Relaxed structures: R-3m Sb2Te2Se(0001) on F-43m GaAs(110)

6 cells of Sb2Te2Se(0001) on 4 of GaAs(110), with [1-210] along [1-10]; the film is strained by +3.6% and −4.9% in the plane and +1.2% along its normal. The learned potential PET-MAD placed the film on the substrate, for up to three pairs of terminations. DFT then relaxed up to 6 Å on each side of the interface, with the rest of the substrate held and the rest of the film rigid, and the same atoms of each slab alone.

The interface (48 As, 48 Ga, 36 Sb, 18 Se and 36 Te atoms), relaxed in r2SCAN+rVV10:
186
Lattice="3.9949 0 0 0 22.5988 0 0 0 67.2" pbc="T T F"
As 3.987 1.229 6.921
As 3.987 6.878 6.921
As 3.987 12.528 6.921
As 3.987 18.178 6.921
Ga 1.99 2.421 7.591
Ga 1.99 8.071 7.591
Ga 1.99 13.72 7.591
Ga 1.99 19.37 7.591
Ga 3.994 0.015 9.075
Ga 3.994 5.665 9.075
Ga 3.994 11.314 9.075
Ga 3.994 16.964 9.075
As 1.995 4.246 9.175
As 1.995 9.896 9.175
As 1.995 15.546 9.175
As 1.995 21.195 9.175
As 3.994 1.387 11.141
As 3.994 7.037 11.141
As 3.994 12.687 11.141
As 3.994 18.336 11.141
Ga 1.997 2.811 11.172
Ga 1.997 8.46 11.172
Ga 1.997 14.11 11.172
Ga 1.997 19.76 11.172
Ga 0 0 13.154
As 1.998 4.237 13.154
Ga 0 5.65 13.154
As 1.998 9.887 13.154
Ga 0 11.299 13.154
As 1.998 15.537 13.154
Ga 0 16.949 13.154
As 1.998 21.186 13.154
As 0 1.412 15.152
Ga 1.998 2.825 15.152
As 0 7.062 15.152
Ga 1.998 8.475 15.152
As 0 12.712 15.152
Ga 1.998 14.124 15.152
As 0 18.361 15.152
Ga 1.998 19.774 15.152
Ga 0 0 17.149
As 1.998 4.237 17.149
Ga 0 5.65 17.149
As 1.998 9.887 17.149
Ga 0 11.299 17.149
As 1.998 15.537 17.149
Ga 0 16.949 17.149
As 1.998 21.186 17.149
As 0 1.412 19.146
Ga 1.998 2.825 19.146
As 0 7.062 19.146
Ga 1.998 8.475 19.146
As 0 12.712 19.146
Ga 1.998 14.124 19.146
As 0 18.361 19.146
Ga 1.998 19.774 19.146
Ga 0 0 21.144
As 1.998 4.237 21.144
Ga 0 5.65 21.144
As 1.998 9.887 21.144
Ga 0 11.299 21.144
As 1.998 15.537 21.144
Ga 0 16.949 21.144
As 1.998 21.186 21.144
As 0 1.412 23.141
Ga 1.998 2.825 23.141
As 0 7.062 23.141
Ga 1.998 8.475 23.141
As 0 12.712 23.141
Ga 1.998 14.124 23.141
As 0 18.361 23.141
Ga 1.998 19.774 23.141
As 1.988 4.228 25.15
Ga 3.987 5.649 25.13
Ga 0.01 11.281 25.122
Ga 0.008 16.948 25.131
Ga 3.986 22.579 25.121
As 2.004 9.859 25.165
As 2.007 15.526 25.151
As 1.992 21.157 25.165
As 3.953 1.427 27.111
As 3.987 7.072 27.148
As 0.041 12.727 27.113
As 0.008 18.371 27.149
Ga 1.952 2.846 27.193
Ga 1.995 8.501 27.24
Ga 2.042 14.146 27.196
Ga 1.999 19.8 27.24
Ga 3.938 5.233 28.718
Ga 0.038 10.933 28.727
Ga 0.056 16.532 28.72
Ga 3.956 22.234 28.726
As 1.937 4.025 29.361
As 2.037 9.737 29.385
As 2.057 15.325 29.364
As 1.958 21.038 29.384
Te 0.976 0.808 32.608
Te 2.978 12.106 32.608
Te 3.01 4.613 32.697
Te 0.96 8.293 32.65
Te 0.945 15.911 32.696
Te 2.995 19.591 32.651
Sb 2.993 2.123 34.381
Sb 0.987 5.915 34.439
Sb 2.97 9.661 34.369
Sb 0.963 13.422 34.381
Sb 2.97 17.214 34.438
Sb 0.986 20.959 34.369
Se 0.976 3.426 36.198
Se 2.996 7.26 36.219
Se 0.967 10.995 36.175
Se 2.979 14.725 36.198
Se 0.96 18.559 36.219
Se 2.987 22.295 36.175
Sb 0.981 1.066 37.998
Sb 2.978 4.833 37.998
Sb 0.981 8.599 37.998
Sb 2.978 12.366 37.998
Sb 0.981 16.132 37.998
Sb 2.978 19.899 37.998
Te 2.976 2.364 39.744
Te 0.979 6.13 39.744
Te 2.976 9.897 39.744
Te 0.979 13.663 39.744
Te 2.976 17.43 39.744
Te 0.979 21.196 39.744
Te 0.982 3.46 42.92
Te 2.979 7.227 42.92
Te 0.982 10.993 42.92
Te 2.979 14.76 42.92
Te 0.982 18.526 42.92
Te 2.979 22.293 42.92
Sb 0.983 0.989 44.664
Sb 2.98 4.755 44.664
Sb 0.983 8.522 44.664
Sb 2.98 12.288 44.664
Sb 0.983 16.055 44.664
Sb 2.98 19.821 44.664
Se 2.978 2.29 46.46
Se 0.981 6.056 46.46
Se 2.978 9.823 46.46
Se 0.981 13.589 46.46
Se 2.978 17.356 46.46
Se 0.981 21.122 46.46
Sb 0.981 3.577 48.257
Sb 2.978 7.344 48.257
Sb 0.981 11.11 48.257
Sb 2.978 14.877 48.257
Sb 0.981 18.643 48.257
Sb 2.978 22.41 48.257
Te 0.979 1.108 50.002
Te 2.976 4.875 50.002
Te 0.979 8.641 50.002
Te 2.976 12.408 50.002
Te 0.979 16.174 50.002
Te 2.976 19.941 50.002
Te 2.979 2.205 53.179
Te 0.982 5.971 53.179
Te 2.979 9.738 53.179
Te 0.982 13.504 53.179
Te 2.979 17.271 53.179
Te 0.982 21.037 53.179
Sb 0.983 3.5 54.923
Sb 2.98 7.266 54.923
Sb 0.983 11.033 54.923
Sb 2.98 14.799 54.923
Sb 0.983 18.566 54.923
Sb 2.98 22.332 54.923
Se 0.986 1.113 56.727
Se 2.983 4.88 56.727
Se 0.986 8.646 56.727
Se 2.983 12.413 56.727
Se 0.986 16.179 56.727
Se 2.983 19.945 56.727
Sb 2.983 2.451 58.535
Sb 0.986 6.218 58.535
Sb 2.983 9.984 58.535
Sb 0.986 13.75 58.535
Sb 2.983 17.517 58.535
Sb 0.986 21.283 58.535
Te 2.982 -0.001 60.269
Te 0.985 3.766 60.269
Te 2.982 7.532 60.269
Te 0.985 11.299 60.269
Te 2.982 15.065 60.269
Te 0.985 18.832 60.269

The strained slab of R-3m Sb2Te2Se(0001) alone (36 Sb, 18 Se and 36 Te atoms), relaxed in r2SCAN+rVV10:
90
Lattice="3.9949 0 0 0 22.5988 0 0 0 40.96" pbc="T T F"
Te 0.976 0.803 6.673
Te 2.974 4.57 6.673
Te 0.976 8.338 6.672
Te 2.973 12.102 6.672
Te 0.976 15.87 6.674
Te 2.973 19.636 6.67
Sb 2.974 2.128 8.412
Sb 0.977 5.895 8.412
Sb 2.974 9.662 8.412
Sb 0.976 13.427 8.411
Sb 2.974 17.196 8.412
Sb 0.976 20.959 8.411
Se 0.975 3.46 10.214
Se 2.973 7.228 10.214
Se 0.975 10.994 10.213
Se 2.972 14.761 10.213
Se 0.975 18.527 10.214
Se 2.972 22.293 10.213
Sb 0.975 1.065 12.015
Sb 2.973 4.831 12.015
Sb 0.975 8.598 12.015
Sb 2.973 12.364 12.015
Sb 0.975 16.131 12.015
Sb 2.973 19.897 12.015
Te 2.971 2.362 13.761
Te 0.973 6.129 13.761
Te 2.971 9.895 13.761
Te 0.973 13.662 13.761
Te 2.971 17.428 13.761
Te 0.973 21.195 13.761
Te 0.976 3.459 16.938
Te 2.974 7.225 16.938
Te 0.976 10.992 16.938
Te 2.974 14.758 16.938
Te 0.976 18.525 16.938
Te 2.974 22.291 16.938
Sb 0.977 0.988 18.682
Sb 2.974 4.754 18.682
Sb 0.977 8.521 18.682
Sb 2.974 12.287 18.682
Sb 0.977 16.053 18.682
Sb 2.974 19.82 18.682
Se 2.972 2.288 20.477
Se 0.975 6.055 20.477
Se 2.972 9.821 20.477
Se 0.975 13.588 20.477
Se 2.972 17.354 20.477
Se 0.975 21.121 20.477
Sb 0.975 3.576 22.274
Sb 2.973 7.342 22.274
Sb 0.975 11.109 22.274
Sb 2.973 14.875 22.274
Sb 0.975 18.642 22.274
Sb 2.973 22.408 22.274
Te 0.973 1.107 24.02
Te 2.971 4.873 24.02
Te 0.973 8.64 24.02
Te 2.971 12.406 24.02
Te 0.973 16.173 24.02
Te 2.971 19.939 24.02
Te 2.974 2.203 27.196
Te 0.976 5.97 27.196
Te 2.974 9.736 27.196
Te 0.976 13.503 27.196
Te 2.974 17.269 27.196
Te 0.976 21.036 27.196
Sb 0.977 3.498 28.94
Sb 2.974 7.265 28.94
Sb 0.977 11.031 28.94
Sb 2.974 14.798 28.94
Sb 0.977 18.564 28.94
Sb 2.974 22.331 28.94
Se 0.98 1.112 30.744
Se 2.977 4.878 30.744
Se 0.98 8.645 30.744
Se 2.977 12.411 30.744
Se 0.98 16.178 30.744
Se 2.977 19.944 30.744
Sb 2.977 2.45 32.553
Sb 0.98 6.216 32.553
Sb 2.977 9.982 32.553
Sb 0.98 13.749 32.553
Sb 2.977 17.515 32.553
Sb 0.98 21.282 32.553
Te 2.977 -0.002 34.286
Te 0.979 3.764 34.286
Te 2.977 7.531 34.286
Te 0.979 11.297 34.286
Te 2.977 15.064 34.286
Te 0.979 18.83 34.286
